Relaxed surfaces of Sm2Au2Hg (P4/mbm)

Miller indices refer to the conventional cell with roughly a = 8.0 Å, c = 3.8 Å. A slab's termination, or an adsorbate's site, needn't be the most stable one. Unless it was free, the lattice is the bulk crystal's, which may come from another functional.

A (201) slab (12 Au, 6 Hg and 12 Sm atoms), relaxed in RPBE:
30
Lattice="8.1526 0 0 0 11.2334 0 0 0 22.4886" pbc="T T F"
Au 7.068 1.766 7.836
Au 5.161 7.383 7.836
Sm 5.358 4.23 8.213
Sm 6.87 9.847 8.213
Hg 4.076 1.183 8.682
Hg 0 6.799 8.682
Au 1.111 0.29 9.042
Sm 1.476 3.314 9
Au 2.965 5.907 9.042
Sm 2.6 8.931 9
Au 7.133 4.415 10.496
Au 5.096 10.032 10.496
Sm 6.776 1.339 10.803
Sm 5.453 6.955 10.803
Hg 4.076 3.687 11.244
Hg 0 9.304 11.244
Sm 2.699 0.419 11.686
Sm 1.377 6.036 11.686
Au 1.02 2.96 11.992
Au 3.056 8.576 11.992
Au 5.187 1.468 13.447
Au 7.041 7.085 13.447
Sm 6.677 4.061 13.488
Sm 5.552 9.678 13.488
Hg 0 0.576 13.806
Hg 4.076 6.192 13.806
Sm 2.794 3.144 14.275
Sm 1.282 8.761 14.275
Au 1.084 5.609 14.652
Au 2.992 11.225 14.652

A (201) slab with H added as an adsorbate (12 Au, 1 H, 6 Hg and 12 Sm atoms), relaxed in RPBE with the first 16 atoms held:
31
Lattice="8.1526 0 0 0 11.2334 0 0 0 22.4886" pbc="T T F"
Au 7.068 1.766 6.586
Au 5.161 7.383 6.586
Sm 5.358 4.23 6.963
Sm 6.87 9.847 6.963
Hg 4.076 1.183 7.432
Hg 0 6.799 7.432
Au 1.111 0.29 7.792
Sm 1.476 3.314 7.75
Au 2.965 5.907 7.792
Sm 2.6 8.931 7.75
Au 7.133 4.415 9.246
Au 5.096 10.032 9.246
Sm 6.776 1.339 9.553
Sm 5.453 6.955 9.553
Hg 4.076 3.687 9.994
Hg 0 9.304 9.994
Sm 1.383 6.064 10.434
Sm 2.683 0.388 10.455
Au 1.055 2.995 10.712
Au 3.065 8.581 10.793
Au 7.024 6.98 12.114
Au 5.175 1.441 12.155
Sm 6.7 3.999 12.237
Sm 5.669 9.693 12.354
Hg 0.046 0.708 12.494
Hg 4.072 6.158 12.546
Sm 2.796 3.097 13.032
Sm 1.134 8.799 13.117
Au 1.095 5.585 13.379
Au 3.003 11.159 13.369
H 7.293 9.39 13.849

A (201) slab with H added as an adsorbate (12 Au, 1 H, 6 Hg and 12 Sm atoms), relaxed in RPBE with the first 16 atoms held:
31
Lattice="8.1526 0 0 0 11.2334 0 0 0 22.4886" pbc="T T F"
Au 7.068 1.766 6.586
Au 5.161 7.383 6.586
Sm 5.358 4.23 6.963
Sm 6.87 9.847 6.963
Hg 4.076 1.183 7.432
Hg 0 6.799 7.432
Au 1.111 0.29 7.792
Sm 1.476 3.314 7.75
Au 2.965 5.907 7.792
Sm 2.6 8.931 7.75
Au 7.133 4.415 9.246
Au 5.096 10.032 9.246
Sm 6.776 1.339 9.553
Sm 5.453 6.955 9.553
Hg 4.076 3.687 9.994
Hg 0 9.304 9.994
Sm 2.672 0.387 10.444
Sm 1.373 6.063 10.424
Au 1.035 2.942 10.679
Au 3.079 8.557 10.753
Au 5.153 1.504 12.182
Au 7.026 7.051 12.183
Sm 5.571 9.707 12.225
Sm 6.863 3.963 12.395
Hg 4.1 6.091 12.539
Hg 8.147 0.57 12.561
Sm 1.264 8.738 13.014
Sm 2.59 3.091 13.09
Au 2.999 11.204 13.396
Au 1.088 5.706 13.484
H 0.53 3.861 13.984

A (201) slab with OH added as an adsorbate (12 Au, 1 H, 6 Hg, 1 O and 12 Sm atoms), relaxed in RPBE with the first 16 atoms held:
32
Lattice="8.1526 0 0 0 11.2334 0 0 0 22.4886" pbc="T T F"
Au 7.068 1.766 6.586
Au 5.161 7.383 6.586
Sm 5.358 4.23 6.963
Sm 6.87 9.847 6.963
Hg 4.076 1.183 7.432
Hg 0 6.799 7.432
Au 1.111 0.29 7.792
Sm 1.476 3.314 7.75
Au 2.965 5.907 7.792
Sm 2.6 8.931 7.75
Au 7.133 4.415 9.246
Au 5.096 10.032 9.246
Sm 6.776 1.339 9.553
Sm 5.453 6.955 9.553
Hg 4.076 3.687 9.994
Hg 0 9.304 9.994
Sm 1.413 6.067 10.431
Sm 2.693 0.372 10.455
Au 1.08 3.016 10.693
Au 3.082 8.585 10.841
Au 7.068 6.956 12.028
Au 5.192 1.406 12.169
Sm 6.714 3.983 12.239
Sm 5.671 9.658 12.436
Hg 0.099 0.796 12.462
Hg 4.099 6.143 12.555
Sm 2.814 3.069 13.025
Sm 1.056 8.809 13.182
Au 1.118 5.573 13.368
Au 2.995 11.124 13.362
O 7.211 9.419 14.212
H 7.231 10.173 14.828

A (201) slab with N added as an adsorbate (12 Au, 6 Hg, 1 N and 12 Sm atoms), relaxed in RPBE with the first 16 atoms held:
31
Lattice="8.1526 0 0 0 11.2334 0 0 0 22.4886" pbc="T T F"
Au 7.068 1.766 6.586
Au 5.161 7.383 6.586
Sm 5.358 4.23 6.963
Sm 6.87 9.847 6.963
Hg 4.076 1.183 7.432
Hg 0 6.799 7.432
Au 1.111 0.29 7.792
Sm 1.476 3.314 7.75
Au 2.965 5.907 7.792
Sm 2.6 8.931 7.75
Au 7.133 4.415 9.246
Au 5.096 10.032 9.246
Sm 6.776 1.339 9.553
Sm 5.453 6.955 9.553
Hg 4.076 3.687 9.994
Hg 0 9.304 9.994
Sm 1.369 6.037 10.303
Sm 2.698 0.35 10.447
Au 1.068 2.83 10.636
Au 3.119 8.486 10.85
Au 5.03 1.631 12.128
Au 7.138 7.39 12.1
Sm 5.478 9.811 12.318
Sm 7.245 4.299 12.536
Hg 8.087 0.619 12.562
N 1.194 5.506 12.659
Hg 4.607 6.306 13.046
Sm 2.612 3.781 13.056
Au 2.769 10.778 13.303
Sm 1.684 7.595 13.358
Au 0.361 2.687 14.726

A (201) slab with N added as an adsorbate (12 Au, 6 Hg, 1 N and 12 Sm atoms), relaxed in RPBE with the first 16 atoms held:
31
Lattice="8.1526 0 0 0 11.2334 0 0 0 22.4886" pbc="T T F"
Au 7.068 1.766 6.586
Au 5.161 7.383 6.586
Sm 5.358 4.23 6.963
Sm 6.87 9.847 6.963
Hg 4.076 1.183 7.432
Hg 0 6.799 7.432
Au 1.111 0.29 7.792
Sm 1.476 3.314 7.75
Au 2.965 5.907 7.792
Sm 2.6 8.931 7.75
Au 7.133 4.415 9.246
Au 5.096 10.032 9.246
Sm 6.776 1.339 9.553
Sm 5.453 6.955 9.553
Hg 4.076 3.687 9.994
Hg 0 9.304 9.994
Sm 1.352 6.023 10.434
Sm 2.667 0.433 10.47
Au 3.037 8.556 10.685
Au 1.058 2.967 10.771
Au 5.194 1.362 12.11
Au 7.087 7.116 12.105
Sm 5.519 9.63 12.254
Hg 0.005 0.565 12.545
Sm 6.567 4.104 12.466
Hg 4.07 6.547 12.779
Sm 1.313 8.755 13.03
Sm 2.924 3.214 13.307
Au 1.047 5.626 13.398
Au 3.014 11.192 13.429
N 4.676 4.399 13.469

A (201) slab with N added as an adsorbate (12 Au, 6 Hg, 1 N and 12 Sm atoms), relaxed in RPBE with the first 16 atoms held:
31
Lattice="8.1526 0 0 0 11.2334 0 0 0 22.4886" pbc="T T F"
Au 7.068 1.766 6.586
Au 5.161 7.383 6.586
Sm 5.358 4.23 6.963
Sm 6.87 9.847 6.963
Hg 4.076 1.183 7.432
Hg 0 6.799 7.432
Au 1.111 0.29 7.792
Sm 1.476 3.314 7.75
Au 2.965 5.907 7.792
Sm 2.6 8.931 7.75
Au 7.133 4.415 9.246
Au 5.096 10.032 9.246
Sm 6.776 1.339 9.553
Sm 5.453 6.955 9.553
Hg 4.076 3.687 9.994
Hg 0 9.304 9.994
Sm 1.364 6.081 10.253
Sm 2.705 0.353 10.481
Au 1.062 2.824 10.641
Au 3.11 8.482 10.939
Au 5.082 1.638 12.143
Au 7.176 7.413 12.127
Sm 5.501 9.842 12.323
N 1.267 5.342 12.416
Hg 8.129 0.665 12.581
Sm 7.294 4.314 12.604
Hg 4.603 6.238 12.887
Sm 2.683 3.682 13.062
Au 2.625 10.454 13.24
Sm 1.64 7.185 13.592
Au 0.751 4.518 15.297

A (001) slab (12 Au, 6 Hg and 12 Sm atoms), relaxed in r2SCAN+rVV10 with the first 10 atoms held:
30
Lattice="7.9344 0 0 0 7.9344 0 0 0 24.9146" pbc="T T F"
Sm 2.595 1.372 11.512
Sm 6.562 2.595 11.512
Sm 1.372 5.339 11.512
Sm 5.339 6.562 11.512
Hg 0 0 13.403
Au 4.975 1.007 13.403
Au 1.007 2.96 13.403
Hg 3.967 3.967 13.403
Au 6.927 4.975 13.403
Au 2.96 6.927 13.403
Sm 2.592 1.375 7.834
Sm 6.56 2.592 7.834
Sm 1.375 5.342 7.834
Sm 5.342 6.56 7.834
Hg 0 0 9.092
Hg 3.967 3.967 9.092
Au 4.975 1.008 9.611
Au 1.008 2.959 9.611
Au 6.926 4.975 9.611
Au 2.959 6.926 9.611
Sm 2.614 1.353 15.316
Sm 6.581 2.614 15.316
Sm 1.353 5.32 15.316
Sm 5.32 6.581 15.316
Hg 0 0 16.876
Hg 3.967 3.967 16.876
Au 4.986 1.019 17.154
Au 1.019 2.948 17.154
Au 6.915 4.986 17.154
Au 2.948 6.915 17.154

A (201) slab (16 Au, 8 Hg and 16 Sm atoms), relaxed in r2SCAN+rVV10:
40
Lattice="7.9344 0 0 0 10.962 0 0 0 25.0623" pbc="T T F"
Au 5.07 4.645 7.872
Au 6.832 10.126 7.872
Sm 5.171 1.572 8.18
Sm 6.731 7.053 8.18
Hg 7.927 4.09 8.744
Hg 3.975 9.571 8.744
Sm 1.426 0.734 8.903
Sm 2.541 6.215 8.903
Au 2.866 3.26 8.984
Au 1.101 8.741 8.984
Au 6.942 1.781 10.406
Au 4.96 7.262 10.406
Sm 5.245 4.193 10.789
Sm 6.656 9.674 10.789
Hg 4.023 1.062 11.218
Hg 7.879 6.543 11.218
Sm 1.451 3.334 11.618
Sm 2.517 8.815 11.618
Au 1.001 0.364 11.858
Au 2.967 5.845 11.858
Au 6.934 4.331 13.204
Au 4.968 9.812 13.204
Sm 6.484 1.361 13.445
Sm 5.418 6.842 13.445
Hg 3.911 3.632 13.844
Hg 0.056 9.113 13.844
Sm 2.689 0.501 14.274
Sm 1.278 5.982 14.274
Au 0.992 2.914 14.656
Au 2.975 8.395 14.656
Au 5.068 1.435 16.078
Au 6.833 6.916 16.078
Sm 6.508 3.961 16.16
Sm 5.393 9.442 16.16
Hg 0.007 0.605 16.318
Hg 3.96 6.086 16.318
Sm 2.764 3.122 16.882
Sm 1.203 8.603 16.882
Au 2.865 0.05 17.191
Au 1.102 5.531 17.191

A (211) slab (32 Au, 16 Hg and 32 Sm atoms), relaxed in r2SCAN+rVV10:
80
Lattice="10.962 0 0 5.2189 16.7867 0 0 0 25.8107" pbc="T T F"
Hg 1.479 0.608 8.39
Au 8.712 8.125 8.74
Au 11.376 16.502 8.731
Au 4.645 3.938 8.79
Sm 11.606 7.533 8.791
Au 7.263 12.295 8.808
Sm 14.278 15.954 8.76
Sm 6.192 6.594 9.02
Sm 8.843 14.991 8.984
Sm 1.546 3.771 9.107
Sm 4.162 12.16 9.128
Au 10.065 2.073 9.282
Hg 9.546 5.04 9.32
Au 3.226 6.326 9.269
Au 12.683 10.45 9.318
Hg 12.186 13.462 9.303
Au 5.858 14.675 9.26
Sm 7.044 2.435 9.564
Sm 9.66 10.804 9.594
Hg 3.965 1.375 10.362
Hg 6.519 9.759 10.354
Au 7.244 4.822 11.205
Au 9.883 13.215 11.205
Sm 0.616 0.069 11.334
Au 8.647 0.604 11.287
Sm 3.265 8.525 11.251
Au 11.271 8.986 11.326
Sm 4.207 4.597 11.622
Hg 11.968 5.945 11.643
Sm 8.809 7.44 11.58
Sm 6.827 12.973 11.639
Hg 14.575 14.338 11.63
Sm 11.437 15.829 11.584
Au 1.72 2.925 11.836
Au 4.338 11.321 11.834
Au 5.798 7.165 11.892
Au 8.418 15.552 11.868
Sm 9.661 3.338 12.138
Sm 12.291 11.737 12.154
Hg 6.559 2.236 12.929
Hg 9.097 10.621 12.882
Sm 3.365 1.12 13.657
Sm 5.995 9.519 13.673
Au 9.859 5.692 13.918
Au 12.458 14.092 13.943
Au 11.318 1.536 13.977
Au 13.937 9.932 13.975
Sm 6.848 5.417 14.231
Hg 3.689 6.912 14.167
Sm 11.45 8.26 14.189
Sm 9.439 13.814 14.226
Hg 6.3 15.306 14.181
Sm 14.049 16.671 14.171
Au 4.385 3.872 14.485
Au 7.01 12.253 14.524
Sm 4.079 12.788 14.477
Sm 1.43 4.332 14.56
Au 8.412 8.035 14.606
Au 10.992 16.428 14.605
Hg 11.692 11.482 15.449
Hg 9.137 3.098 15.457
Sm 5.997 2.053 16.216
Sm 8.613 10.422 16.246
Au 2.974 2.407 16.493
Au 12.431 6.531 16.542
Hg 6.111 7.817 16.491
Au 5.592 10.784 16.529
Hg 8.689 16.182 16.507
Au 15.018 14.969 16.551
Sm 0.533 0.697 16.683
Sm 3.149 9.086 16.704
Sm 9.465 6.263 16.791
Sm 12.033 14.652 16.826
Au 8.394 0.562 17.003
Sm 4.05 5.324 17.02
Au 11.012 8.919 17.021
Au 6.945 4.732 17.071
Au 9.5 13.142 17.079
Sm 6.598 13.69 17.051
Hg 14.178 12.249 17.421

A (310) slab (20 Au, 10 Hg and 20 Sm atoms), relaxed in r2SCAN+rVV10:
50
Lattice="3.7819 0 0 0 25.0908 0 0 0 26.7311" pbc="T T F"
Au 1.891 22.441 7.596
Sm 0 14.856 8.005
Au 1.891 7.85 8.055
Sm 0 10.296 8.27
Au 1.891 1.908 8.384
Hg 1.891 4.866 8.453
Hg 1.891 17.563 8.549
Au 1.891 12.533 8.732
Sm 0 20.475 8.876
Sm 0 24.391 8.891
Au 1.891 15.011 10.247
Sm 0 7.209 10.253
Sm 0 2.811 10.565
Au 1.891 19.453 10.847
Au 1.891 0.464 10.887
Hg 1.891 10.084 10.884
Hg 1.891 22.507 11.026
Sm 0 12.868 11.257
Au 1.891 4.979 11.398
Sm 0 17.032 11.362
Au 1.891 7.536 12.614
Sm 0 20.572 13.022
Sm 0 24.694 13.004
Au 1.891 11.907 13.31
Hg 1.891 2.509 13.366
Hg 1.891 15.054 13.366
Au 1.891 18.201 13.421
Sm 0 5.415 13.728
Sm 0 9.537 13.71
Au 1.891 22.573 14.117
Au 1.891 0.039 15.334
Sm 0 13.077 15.369
Sm 0 17.241 15.474
Hg 1.891 7.602 15.705
Au 1.891 4.554 15.844
Hg 1.891 20.025 15.847
Au 1.891 10.656 15.884
Sm 0 2.207 16.166
Au 1.891 15.098 16.484
Sm 0 22.9 16.478
Sm 0 5.718 17.84
Sm 0 9.634 17.855
Au 1.891 17.576 17.999
Hg 1.891 12.546 18.182
Hg 1.891 0.152 18.279
Au 1.891 3.11 18.348
Sm 0 19.813 18.461
Sm 0 15.253 18.727
Au 1.891 22.259 18.676
Au 1.891 7.668 19.135

A (211) slab (16 Au, 8 Hg and 16 Sm atoms), relaxed in r2SCAN+rVV10 with the first 18 atoms held:
40
Lattice="8.7896 0 0 -3.2544 10.4677 0 0 0 24.9643" pbc="T T F"
Au 2.05 5.5 10.437
Au 5.631 8.093 10.457
Sm -0.912 6.222 10.717
Sm 3.192 2.685 10.814
Hg -0.487 9.687 10.765
Au 5.439 0.814 11.073
Au 0.231 3.407 11.094
Sm 2.67 8.262 11.213
Hg 4.722 5.567 12.059
Sm 6.774 2.871 12.905
Au 0.423 7.727 13.024
Au 4.004 10.32 13.045
Sm -2.539 8.449 13.304
Hg 1.14 1.446 13.353
Sm 1.565 4.912 13.401
Au 3.812 3.041 13.661
Au -1.396 5.634 13.681
Sm 4.297 0.022 13.8
Au -1.561 5.902 7.887
Sm -1.849 8.855 7.937
Au 3.697 3.264 7.981
Sm 0.685 3.986 8.212
Sm 4.724 0.333 8.339
Au 1.818 1.218 8.429
Hg 1.131 7.567 8.426
Au 3.841 9.006 8.423
Sm 4.378 6.013 8.73
Hg 6.363 3.319 9.516
Sm 8.451 0.611 10.361
Hg 3.128 7.739 14.547
Sm 5.054 5.133 15.37
Au 5.615 2.155 15.732
Hg -0.476 3.521 15.68
Au -1.181 9.908 15.709
Sm 7.932 0.281 15.818
Sm -0.001 7.155 15.932
Sm 2.535 2.254 16.193
Au 2.199 5.186 16.245
Au 5.765 7.857 16.156
Hg 1.646 9.92 16.722

A (210) slab (24 Au, 12 Hg and 24 Sm atoms), relaxed in r2SCAN+rVV10:
60
Lattice="3.7819 0 0 0 35.4838 0 0 0 26.1051" pbc="T T F"
Hg 1.891 33.464 7.91
Au 1.891 26.032 8.032
Au 1.891 8.27 8.051
Au 1.891 30.561 8.229
Au 1.891 12.531 8.291
Sm 0 28.121 9.093
Sm 0 10.283 9.246
Sm 0 0.805 9.336
Sm 0 18.665 9.399
Hg 1.891 3.62 9.603
Sm 0 6.489 9.58
Hg 1.891 21.412 9.617
Sm 0 24.259 9.576
Sm 0 14.111 10.235
Sm 0 31.831 10.272
Au 1.891 16.425 10.454
Au 1.891 34.152 10.691
Au 1.891 29.556 10.929
Au 1.891 11.835 11.043
Hg 1.891 8.808 11.503
Hg 1.891 26.593 11.47
Au 1.891 1.337 11.569
Au 1.891 19.077 11.603
Au 1.891 5.774 11.694
Au 1.891 23.559 11.696
Sm 0 21.226 12.449
Sm 0 3.448 12.454
Sm 0 17.045 12.833
Sm 0 34.856 12.962
Hg 1.891 14.194 13.053
Sm 0 29.014 13.143
Hg 1.891 31.935 13.053
Sm 0 11.342 13.272
Sm 0 7.161 13.656
Sm 0 24.939 13.651
Au 1.891 4.828 14.41
Au 1.891 22.613 14.411
Au 1.891 9.31 14.502
Au 1.891 27.05 14.536
Hg 1.891 1.794 14.635
Hg 1.891 19.579 14.602
Au 1.891 16.552 15.062
Au 1.891 34.314 15.176
Au 1.891 29.719 15.414
Au 1.891 11.962 15.651
Sm 0 32.039 15.833
Sm 0 14.276 15.87
Sm 0 4.128 16.53
Hg 1.891 6.975 16.488
Sm 0 21.898 16.525
Hg 1.891 24.767 16.502
Sm 0 9.722 16.706
Sm 0 27.582 16.769
Sm 0 18.104 16.859
Sm 0 0.266 17.012
Au 1.891 15.856 17.814
Au 1.891 33.309 17.876
Au 1.891 2.355 18.073
Au 1.891 20.117 18.054
Hg 1.891 30.407 18.195

A (100) slab (16 Au, 8 Hg and 16 Sm atoms), relaxed in r2SCAN+rVV10:
40
Lattice="3.7819 0 0 0 15.8688 0 0 0 31.3288" pbc="T T F"
Hg 1.891 11.786 8.067
Au 1.891 6.922 8.456
Au 1.891 14.682 8.484
Sm 0 9.078 9.307
Sm 0 1.057 9.351
Sm 0 5.436 10.29
Sm 0 13.384 10.389
Au 1.891 2.999 10.497
Au 1.891 10.824 10.775
Hg 1.891 0.036 11.797
Hg 1.891 7.934 11.797
Au 1.891 4.959 12.607
Au 1.891 12.921 12.691
Sm 0 2.599 12.972
Sm 0 10.559 13.132
Sm 0 6.515 14.293
Sm 0 14.51 14.311
Au 1.891 1.034 14.653
Au 1.891 8.929 14.664
Hg 1.891 3.959 15.614
Hg 1.891 11.91 15.715
Au 1.891 6.94 16.665
Au 1.891 14.835 16.676
Sm 0 1.359 17.018
Sm 0 9.353 17.035
Sm 0 5.31 18.196
Sm 0 13.27 18.357
Au 1.891 2.948 18.638
Au 1.891 10.91 18.722
Hg 1.891 7.934 19.532
Hg 1.891 15.833 19.531
Au 1.891 5.045 20.554
Au 1.891 12.87 20.831
Sm 0 2.485 20.939
Sm 0 10.432 21.039
Sm 0 6.791 22.022
Sm 0 14.812 21.978
Au 1.891 1.187 22.845
Au 1.891 8.947 22.873
Hg 1.891 4.083 23.262

A (210) slab (12 Au, 6 Hg and 12 Sm atoms), relaxed in r2SCAN+rVV10 with the first 13 atoms held:
30
Lattice="3.7819 0 0 0 17.7419 0 0 0 25.6825" pbc="T T F"
Au 1.891 16.39 10.828
Au 1.891 11.969 10.856
Hg 1.891 8.871 11.278
Au 1.891 1.352 11.729
Au 1.891 5.773 11.701
Sm 0 3.482 12.439
Sm 0 11.259 12.986
Hg 1.891 14.194 13.053
Sm 0 17.128 13.119
Sm 0 7.163 13.666
Au 1.891 4.872 14.404
Au 1.891 9.294 14.376
Hg 1.891 1.774 14.827
Au 1.891 8.332 8.011
Hg 1.891 15.864 7.965
Au 1.891 12.933 8.159
Sm 0 10.455 9.029
Sm 0 0.754 9.466
Sm 0 6.569 9.588
Hg 1.891 3.586 9.66
Sm 0 14.19 10.206
Au 1.891 16.493 15.267
Au 1.891 11.942 15.462
Sm 0 14.188 15.898
Sm 0 4.114 16.52
Hg 1.891 7.027 16.474
Sm 0 9.778 16.57
Sm 0 0.283 17.074
Au 1.891 15.708 17.96
Au 1.891 2.376 18.128
